Relaxed surfaces of MgWMoN4 (R3m)

Miller indices refer to the conventional cell with roughly a = 2.9 Å, c = 27.3 Å. A slab's termination, or an adsorbate's site, needn't be the most stable one. Unless it was free, the lattice is the bulk crystal's, which may come from another functional.

A (0001) slab (2 Mg, 2 Mo, 8 N and 2 W atoms), relaxed in r2SCAN with the first 6 atoms held:
14
Lattice="2.9123 0 0 -1.4561 2.5221 0 0 0 31.6159" pbc="T T F"
N 0 1.681 12.588
Mo 0 0 13.871
N 0 1.681 15.113
N 0 1.681 16.503
W 1.456 0.841 17.75
N 0 1.681 19.039
N 0 0 7.471
W 0 1.681 8.547
N 0 0 9.904
Mg 1.456 0.841 11.243
Mg 0 0 20.4
N 1.456 0.841 21.721
Mo 0 1.681 23.073
N 1.456 0.841 24.145

A (11-20) slab (8 Mg, 8 Mo, 32 N and 8 W atoms), relaxed in r2SCAN:
56
Lattice="5.0442 0 0 1.6814 9.1328 0 0 0 24.933" pbc="T T F"
N 5.087 0.632 7.37
N 5.065 3.256 7.362
Mg 3.358 4.562 7.385
N 1.691 5.917 7.364
N 1.705 8.462 7.382
W 1.414 2.012 7.517
Mo 5.291 7.14 7.499
N 2.496 0.69 8.847
W 4.108 1.943 8.774
N 2.501 3.242 8.838
Mg 5.887 4.592 8.801
N 4.226 5.879 8.821
Mo 2.624 7.182 8.774
N 4.241 8.438 8.83
N 5.004 0.693 10.256
W 1.661 1.944 10.294
N 5.004 3.213 10.271
Mg 3.362 4.581 10.3
N 1.706 5.912 10.277
Mo 5.059 7.181 10.288
N 1.703 8.428 10.256
N 2.509 0.688 11.744
W 4.178 1.933 11.733
N 2.502 3.221 11.75
Mg 5.881 4.578 11.725
N 4.212 5.91 11.747
Mo 2.536 7.192 11.733
N 4.206 8.431 11.744
N 5.032 0.688 13.189
W 1.656 1.933 13.2
N 5.024 3.221 13.183
Mg 3.359 4.578 13.209
N 1.69 5.91 13.186
Mo 5.058 7.192 13.2
N 1.684 8.431 13.189
W 4.183 1.944 14.639
Mg 5.884 4.581 14.633
Mo 2.537 7.181 14.645
N 2.482 0.693 14.677
N 2.481 3.213 14.662
N 4.228 5.912 14.656
N 4.225 8.428 14.677
N 5.018 0.69 16.086
N 5.023 3.242 16.095
Mg 3.365 4.592 16.132
N 1.704 5.879 16.112
N 1.719 8.438 16.103
W 1.585 1.943 16.159
Mo 5.146 7.182 16.159
W 3.936 2.012 17.416
Mo 2.769 7.14 17.434
Mg 5.88 4.562 17.548
N 2.565 0.632 17.563
N 2.543 3.256 17.571
N 4.213 5.917 17.57
N 4.227 8.462 17.551

A (0 1 -1 11) slab (6 Mg, 6 Mo, 24 N and 6 W atoms), relaxed in r2SCAN with the first 16 atoms held:
42
Lattice="2.9123 0 0 1.4561 12.9973 0 0 0 24.9769" pbc="T T F"
Mo 2.912 5.489 10.518
W 2.912 10.607 10.914
N 2.912 8.535 11.209
N 1.456 12.111 11.241
Mg 1.456 0.66 11.611
N 2.912 2.195 11.968
N 1.456 5.764 11.992
Mo 1.456 3.695 12.29
W 1.456 8.813 12.687
N 1.456 6.74 12.981
N 2.912 10.317 13.013
Mg 1.456 11.863 13.383
N 1.456 0.4 13.74
N 2.912 3.969 13.764
Mo 2.912 1.9 14.062
W 2.912 7.018 14.459
W 1.456 1.26 7.592
N 2.912 2.737 7.616
N 2.912 12.33 7.648
Mg 1.456 4.365 7.973
N 2.912 5.895 8.336
N 1.456 9.173 8.635
Mo 1.456 7.345 8.824
W 1.456 12.4 9.093
N 1.456 10.261 9.39
N 1.456 0.962 9.535
Mg 2.912 2.53 9.867
N 1.456 4.011 10.173
N 2.912 7.545 10.27
N 2.912 4.962 14.699
N 1.456 8.497 14.805
Mg 2.912 10 15.138
N 1.456 11.542 15.451
N 1.456 2.247 15.604
Mo 1.456 0.091 15.882
W 1.456 5.175 16.146
N 1.456 3.332 16.327
N 2.912 6.594 16.652
Mg 1.456 8.179 17.019
N 2.912 0.149 17.339
N 2.912 9.762 17.348
Mo 1.456 11.245 17.401

A (01-15) slab (10 Mg, 10 Mo, 40 N and 10 W atoms), relaxed in r2SCAN with the first 26 atoms held:
70
Lattice="2.9123 0 0 0 20.1075 0 0 0 26.1955" pbc="T T F"
Mg 0 8.235 11.103
Mg 1.456 18.289 11.103
N 1.456 6.658 11.302
N 0 16.712 11.302
W 0 5.135 11.527
W 1.456 15.189 11.527
N 0 2.037 11.952
N 1.456 12.091 11.952
N 0 3.3 12.533
N 1.456 13.353 12.533
Mo 0 0.206 12.96
Mo 1.456 10.26 12.96
N 0 8.742 13.187
N 1.456 18.796 13.187
Mg 1.456 7.181 13.394
Mg 0 17.235 13.394
N 0 5.603 13.594
N 1.456 15.657 13.594
W 1.456 4.081 13.818
W 0 14.134 13.818
N 1.456 0.983 14.243
N 0 11.036 14.243
N 1.456 2.245 14.824
N 0 12.299 14.824
Mo 0 9.205 15.252
Mo 1.456 19.259 15.252
N 0 4.041 7.742
N 0 5.257 8.052
N 1.456 14.861 8.267
N 1.456 0.821 8.534
Mo 0 2.32 8.464
N 0 11.111 8.498
Mo 1.456 12.662 8.5
Mg 1.456 9.388 8.723
Mg 0 19.208 8.69
N 1.456 17.605 8.885
N 0 7.748 8.974
W 1.456 6.255 9.223
W 0 16.087 9.163
N 1.456 3.086 9.742
N 0 13.183 9.798
N 1.456 4.37 10.267
N 0 14.407 10.371
Mo 1.456 1.231 10.677
Mo 0 11.332 10.656
N 1.456 9.826 10.857
N 0 19.838 10.881
N 0 17.705 15.496
N 1.456 7.715 15.566
Mg 1.456 16.117 15.72
Mg 0 6.184 15.793
N 1.456 4.563 15.901
N 0 14.572 15.945
W 0 3.057 16.115
W 1.456 13.062 16.122
N 1.456 9.986 16.403
N 0 20.007 16.554
N 1.456 11.215 16.958
N 0 1.183 17.084
Mo 0 18.035 17.461
Mo 1.456 8.355 17.647
N 0 6.823 17.938
N 1.456 16.634 17.897
Mg 1.456 5.237 18.123
Mg 0 14.968 18.12
N 0 3.516 18.217
W 1.456 2.024 18.313
W 0 11.714 18.275
N 1.456 13.259 18.314
N 0 9.651 18.54
